Relaxed structures from a DFT study of the reaction SiHCl3(g) → SiCl3* + H* (dissociative adsorption) at neighbouring atoms of two dimers in one row (bare Si and bare Si) on otherwise H-covered Si(001)-2×1

They can include metastable forms and reference structures, such as a clean host or a free molecule. Learned potentials proposed many of the starting structures, and made any amorphous part.

A slab (Cl3H47Si113), relaxed in r2SCAN+rVV10 with the first 64 atoms held:
163
Lattice="15.3748 0 0 0 15.3748 0 0 0 27.5" pbc="T T F"
H 1.922 0.789 6
H 5.766 0.789 6
H 9.609 0.789 6
H 13.453 0.789 6
H 1.922 3.055 6
H 5.766 3.055 6
H 9.609 3.055 6
H 13.453 3.055 6
H 1.922 4.633 6
H 5.766 4.633 6
H 9.609 4.633 6
H 13.453 4.633 6
H 1.922 6.899 6
H 5.766 6.899 6
H 9.609 6.899 6
H 13.453 6.899 6
H 1.922 8.476 6
H 5.766 8.476 6
H 9.609 8.476 6
H 13.453 8.476 6
H 1.922 10.742 6
H 5.766 10.742 6
H 9.609 10.742 6
H 13.453 10.742 6
H 1.922 12.32 6
H 5.766 12.32 6
H 9.609 12.32 6
H 13.453 12.32 6
H 1.922 14.586 6
H 5.766 14.586 6
H 9.609 14.586 6
H 13.453 14.586 6
Si 1.922 1.922 6.968
Si 5.766 1.922 6.968
Si 9.609 1.922 6.968
Si 13.453 1.922 6.968
Si 1.922 5.766 6.968
Si 5.766 5.766 6.968
Si 9.609 5.766 6.968
Si 13.453 5.766 6.968
Si 1.922 9.609 6.968
Si 5.766 9.609 6.968
Si 9.609 9.609 6.968
Si 13.453 9.609 6.968
Si 1.922 13.453 6.968
Si 5.766 13.453 6.968
Si 9.609 13.453 6.968
Si 13.453 13.453 6.968
Si 0 1.922 8.327
Si 3.844 1.922 8.327
Si 7.687 1.922 8.327
Si 11.531 1.922 8.327
Si 0 5.766 8.327
Si 3.844 5.766 8.327
Si 7.687 5.766 8.327
Si 11.531 5.766 8.327
Si 0 9.609 8.327
Si 3.844 9.609 8.327
Si 7.687 9.609 8.327
Si 11.531 9.609 8.327
Si 0 13.453 8.327
Si 3.844 13.453 8.327
Si 7.687 13.453 8.327
Si 11.531 13.453 8.327
Si 3.876 0 9.683
Si 7.655 0 9.684
Si 11.567 0 9.681
Si 15.343 0.001 9.683
Si 3.875 3.843 9.683
Si 7.655 3.844 9.683
Si 11.567 3.843 9.681
Si 15.343 3.843 9.682
Si 3.875 7.688 9.684
Si 7.655 7.688 9.687
Si 11.56 7.688 9.687
Si 15.342 7.687 9.684
Si 3.875 11.531 9.684
Si 7.655 11.53 9.687
Si 11.561 11.53 9.686
Si 15.342 11.531 9.684
Si 1.922 0 10.958
Si 9.612 0.003 10.954
Si 1.922 3.843 10.957
Si 9.612 3.841 10.953
Si 1.921 7.688 10.96
Si 9.607 7.692 10.968
Si 1.922 11.53 10.96
Si 9.607 11.528 10.967
Si 5.765 0.002 11.124
Si 13.455 0.002 11.123
Si 5.764 3.841 11.123
Si 13.455 3.842 11.122
Si 5.764 7.688 11.126
Si 13.453 7.687 11.124
Si 5.763 11.531 11.126
Si 13.453 11.532 11.124
Si 1.922 1.922 12.274
Si 9.611 1.922 12.271
Si 1.92 5.764 12.273
Si 9.614 5.763 12.271
Si 1.923 9.609 12.278
Si 9.614 9.611 12.3
Si 1.921 13.453 12.274
Si 9.614 13.455 12.272
Si 5.765 1.922 12.528
Si 13.453 1.922 12.526
Si 5.756 5.764 12.522
Si 13.455 5.762 12.522
Si 5.75 9.61 12.529
Si 13.458 9.609 12.524
Si 5.759 13.454 12.524
Si 13.456 13.456 12.523
Si 0.109 1.921 13.767
Si 3.734 1.922 13.768
Si 7.798 1.922 13.765
Si 11.422 1.922 13.766
Si 7.787 5.748 13.753
Si 0.107 5.763 13.765
Si 3.73 5.764 13.768
Si 11.428 5.76 13.763
Si 0.108 9.609 13.767
Si 3.729 9.608 13.782
Si 7.767 9.614 13.781
Si 11.44 9.61 13.778
Si 0.108 13.454 13.766
Si 3.732 13.453 13.769
Si 7.79 13.467 13.756
Si 11.428 13.458 13.763
Si 8.428 7.677 14.905
Si 8.427 11.543 14.925
Si 0.717 0 14.987
Si 3.125 0 14.988
Si 8.406 0.003 14.987
Si 10.814 0.001 14.986
Si 0.716 3.843 14.987
Si 3.125 3.842 14.988
Si 8.406 3.841 14.988
Si 10.814 3.843 14.987
Si 0.71 7.685 14.985
Si 3.117 7.681 14.993
Si 10.823 7.682 14.978
Si 0.712 11.532 14.986
Si 3.12 11.535 14.993
Si 10.825 11.537 14.981
H 0.18 -0.001 16.38
H 3.661 0 16.382
H 7.868 0 16.379
H 11.35 0.001 16.38
H 0.18 3.843 16.38
H 3.66 3.844 16.382
H 7.866 3.845 16.38
H 11.349 3.844 16.381
H 0.172 7.684 16.378
H 3.636 7.668 16.39
H 11.325 7.675 16.385
H 0.174 11.533 16.379
H 3.644 11.545 16.39
H 11.339 11.544 16.383
H 8.855 9.609 17.04
Cl 5.977 9.539 17.292
Si 7.846 9.339 18.074
Cl 8.078 7.458 18.807
Cl 8.076 10.679 19.582

A slab (Cl3H47Si113), relaxed in r2SCAN+rVV10 with the first 64 atoms held:
163
Lattice="15.3748 0 0 0 15.3748 0 0 0 27.5" pbc="T T F"
H 1.922 0.789 6
H 5.766 0.789 6
H 9.609 0.789 6
H 13.453 0.789 6
H 1.922 3.055 6
H 5.766 3.055 6
H 9.609 3.055 6
H 13.453 3.055 6
H 1.922 4.633 6
H 5.766 4.633 6
H 9.609 4.633 6
H 13.453 4.633 6
H 1.922 6.899 6
H 5.766 6.899 6
H 9.609 6.899 6
H 13.453 6.899 6
H 1.922 8.476 6
H 5.766 8.476 6
H 9.609 8.476 6
H 13.453 8.476 6
H 1.922 10.742 6
H 5.766 10.742 6
H 9.609 10.742 6
H 13.453 10.742 6
H 1.922 12.32 6
H 5.766 12.32 6
H 9.609 12.32 6
H 13.453 12.32 6
H 1.922 14.586 6
H 5.766 14.586 6
H 9.609 14.586 6
H 13.453 14.586 6
Si 1.922 1.922 6.968
Si 5.766 1.922 6.968
Si 9.609 1.922 6.968
Si 13.453 1.922 6.968
Si 1.922 5.766 6.968
Si 5.766 5.766 6.968
Si 9.609 5.766 6.968
Si 13.453 5.766 6.968
Si 1.922 9.609 6.968
Si 5.766 9.609 6.968
Si 9.609 9.609 6.968
Si 13.453 9.609 6.968
Si 1.922 13.453 6.968
Si 5.766 13.453 6.968
Si 9.609 13.453 6.968
Si 13.453 13.453 6.968
Si 0 1.922 8.327
Si 3.844 1.922 8.327
Si 7.687 1.922 8.327
Si 11.531 1.922 8.327
Si 0 5.766 8.327
Si 3.844 5.766 8.327
Si 7.687 5.766 8.327
Si 11.531 5.766 8.327
Si 0 9.609 8.327
Si 3.844 9.609 8.327
Si 7.687 9.609 8.327
Si 11.531 9.609 8.327
Si 0 13.453 8.327
Si 3.844 13.453 8.327
Si 7.687 13.453 8.327
Si 11.531 13.453 8.327
Si 3.876 0 9.683
Si 7.656 0 9.684
Si 11.567 0 9.682
Si 15.342 0 9.684
Si 3.876 3.843 9.683
Si 7.655 3.844 9.684
Si 11.566 3.842 9.68
Si 15.343 3.843 9.683
Si 3.875 7.687 9.684
Si 7.656 7.688 9.686
Si 11.56 7.688 9.686
Si 15.341 7.687 9.684
Si 3.875 11.531 9.683
Si 7.655 11.53 9.686
Si 11.56 11.531 9.686
Si 15.341 11.532 9.683
Si 1.922 0 10.959
Si 9.612 0.001 10.955
Si 1.922 3.843 10.958
Si 9.613 3.841 10.953
Si 1.921 7.687 10.959
Si 9.608 7.691 10.968
Si 1.921 11.532 10.957
Si 9.607 11.529 10.967
Si 5.765 0.002 11.124
Si 13.454 0 11.125
Si 5.764 3.842 11.125
Si 13.454 3.841 11.121
Si 5.764 7.686 11.124
Si 13.452 7.687 11.125
Si 5.763 11.532 11.125
Si 13.452 11.534 11.124
Si 1.922 1.922 12.275
Si 9.61 1.922 12.271
Si 1.922 5.765 12.275
Si 9.613 5.762 12.27
Si 1.919 9.61 12.273
Si 9.615 9.611 12.297
Si 1.921 13.453 12.275
Si 9.612 13.454 12.274
Si 5.765 1.922 12.528
Si 13.452 1.922 12.527
Si 5.758 5.765 12.525
Si 13.453 5.76 12.521
Si 5.752 9.608 12.525
Si 13.454 9.613 12.523
Si 5.76 13.454 12.524
Si 13.452 13.454 12.528
Si 0.109 1.922 13.767
Si 3.734 1.922 13.769
Si 7.798 1.922 13.765
Si 11.421 1.922 13.767
Si 0.105 5.761 13.763
Si 3.732 5.765 13.774
Si 7.79 5.751 13.754
Si 11.426 5.76 13.763
Si 0.106 9.613 13.764
Si 3.727 9.609 13.772
Si 7.771 9.615 13.774
Si 11.437 9.614 13.779
Si 0.108 13.453 13.768
Si 3.733 13.453 13.769
Si 7.789 13.461 13.759
Si 11.423 13.454 13.769
Si 8.439 7.68 14.901
Si 8.413 11.538 14.938
Si 0.717 0 14.987
Si 3.125 0 14.988
Si 8.403 0.002 14.986
Si 10.811 0.001 14.987
Si 0.716 3.843 14.988
Si 3.125 3.843 14.992
Si 8.404 3.842 14.988
Si 10.813 3.843 14.987
Si 0.7 7.687 14.979
Si 3.103 7.686 14.983
Si 10.83 7.684 14.98
Si 0.716 11.532 14.989
Si 3.125 11.532 14.992
Si 10.812 11.534 14.991
H 5.898 9.156 16.288
H 0.181 0 16.381
H 3.661 0 16.382
H 7.866 0.001 16.379
H 11.346 0.003 16.381
H 0.178 3.844 16.381
H 3.66 3.843 16.386
H 7.866 3.841 16.38
H 11.349 3.844 16.38
H 0.168 7.687 16.374
H 3.603 7.688 16.389
H 11.338 7.674 16.383
H 0.178 11.53 16.382
H 3.665 11.53 16.385
H 11.339 11.542 16.387
Si 6.202 8.688 17.647
Cl 6.203 6.654 17.717
Cl 8.018 9.399 18.226
Cl 4.784 9.388 18.922

A slab (Cl3H47Si113), relaxed in r2SCAN+rVV10 with the first 64 atoms held:
163
Lattice="15.3748 0 0 0 15.3748 0 0 0 27.5" pbc="T T F"
H 1.922 0.789 6
H 5.766 0.789 6
H 9.609 0.789 6
H 13.453 0.789 6
H 1.922 3.055 6
H 5.766 3.055 6
H 9.609 3.055 6
H 13.453 3.055 6
H 1.922 4.633 6
H 5.766 4.633 6
H 9.609 4.633 6
H 13.453 4.633 6
H 1.922 6.899 6
H 5.766 6.899 6
H 9.609 6.899 6
H 13.453 6.899 6
H 1.922 8.476 6
H 5.766 8.476 6
H 9.609 8.476 6
H 13.453 8.476 6
H 1.922 10.742 6
H 5.766 10.742 6
H 9.609 10.742 6
H 13.453 10.742 6
H 1.922 12.32 6
H 5.766 12.32 6
H 9.609 12.32 6
H 13.453 12.32 6
H 1.922 14.586 6
H 5.766 14.586 6
H 9.609 14.586 6
H 13.453 14.586 6
Si 1.922 1.922 6.968
Si 5.766 1.922 6.968
Si 9.609 1.922 6.968
Si 13.453 1.922 6.968
Si 1.922 5.766 6.968
Si 5.766 5.766 6.968
Si 9.609 5.766 6.968
Si 13.453 5.766 6.968
Si 1.922 9.609 6.968
Si 5.766 9.609 6.968
Si 9.609 9.609 6.968
Si 13.453 9.609 6.968
Si 1.922 13.453 6.968
Si 5.766 13.453 6.968
Si 9.609 13.453 6.968
Si 13.453 13.453 6.968
Si 0 1.922 8.327
Si 3.844 1.922 8.327
Si 7.687 1.922 8.327
Si 11.531 1.922 8.327
Si 0 5.766 8.327
Si 3.844 5.766 8.327
Si 7.687 5.766 8.327
Si 11.531 5.766 8.327
Si 0 9.609 8.327
Si 3.844 9.609 8.327
Si 7.687 9.609 8.327
Si 11.531 9.609 8.327
Si 0 13.453 8.327
Si 3.844 13.453 8.327
Si 7.687 13.453 8.327
Si 11.531 13.453 8.327
Si 3.875 0.001 9.683
Si 7.654 0 9.683
Si 11.567 0 9.681
Si 15.343 0.001 9.682
Si 3.875 3.843 9.683
Si 7.654 3.844 9.684
Si 11.567 3.843 9.682
Si 15.343 3.843 9.683
Si 3.875 7.687 9.684
Si 7.655 7.688 9.687
Si 11.562 7.688 9.687
Si 15.343 7.687 9.684
Si 3.875 11.531 9.684
Si 7.655 11.53 9.687
Si 11.562 11.53 9.687
Si 15.343 11.531 9.684
Si 1.922 0.001 10.958
Si 9.612 0.003 10.952
Si 1.922 3.844 10.958
Si 9.611 3.84 10.953
Si 1.922 7.688 10.96
Si 9.607 7.69 10.966
Si 1.922 11.53 10.96
Si 9.607 11.528 10.967
Si 5.764 0.003 11.123
Si 13.455 0.002 11.122
Si 5.764 3.841 11.124
Si 13.455 3.842 11.123
Si 5.763 7.687 11.126
Si 13.454 7.686 11.124
Si 5.763 11.531 11.125
Si 13.454 11.532 11.125
Si 1.922 1.922 12.274
Si 9.611 1.921 12.271
Si 1.921 5.765 12.274
Si 9.615 5.763 12.271
Si 1.923 9.609 12.278
Si 9.616 9.608 12.298
Si 1.921 13.454 12.273
Si 9.615 13.455 12.27
Si 5.764 1.922 12.528
Si 13.454 1.922 12.526
Si 5.757 5.764 12.523
Si 13.457 5.762 12.523
Si 5.749 9.609 12.527
Si 13.46 9.609 12.524
Si 5.756 13.455 12.521
Si 13.456 13.457 12.522
Si 0.109 1.922 13.767
Si 3.734 1.922 13.769
Si 7.798 1.921 13.764
Si 11.423 1.922 13.765
Si 7.789 5.748 13.754
Si 0.109 5.764 13.767
Si 3.731 5.765 13.77
Si 11.429 5.759 13.763
Si 0.109 9.609 13.769
Si 3.729 9.61 13.782
Si 7.767 9.606 13.778
Si 11.442 9.609 13.777
Si 0.108 13.455 13.766
Si 3.73 13.454 13.769
Si 7.787 13.473 13.751
Si 11.429 13.46 13.763
Si 8.43 7.675 14.915
Si 8.431 11.543 14.901
Si 0.717 0.001 14.988
Si 3.125 0.001 14.989
Si 8.407 0.004 14.988
Si 10.814 0.001 14.987
Si 0.717 3.843 14.988
Si 3.125 3.843 14.989
Si 8.407 3.838 14.986
Si 10.815 3.842 14.986
Si 0.713 7.686 14.988
Si 3.121 7.684 14.994
Si 10.828 7.681 14.98
Si 0.71 11.533 14.986
Si 3.117 11.537 14.993
Si 10.826 11.537 14.978
H 0.18 0 16.381
H 3.661 0 16.382
H 11.35 0 16.381
H 0.18 3.843 16.381
H 3.661 3.843 16.383
H 7.867 3.842 16.378
H 11.35 3.843 16.38
H 0.175 7.685 16.381
H 3.647 7.675 16.39
H 11.336 7.676 16.383
H 0.173 11.534 16.379
H 11.327 11.543 16.384
H 3.637 11.55 16.391
H 7.866 15.373 16.379
H 8.868 9.587 16.951
Cl 6.002 9.691 17.307
Si 7.9 9.799 18.035
Cl 8.2 11.618 18.888
Cl 8.153 8.351 19.438
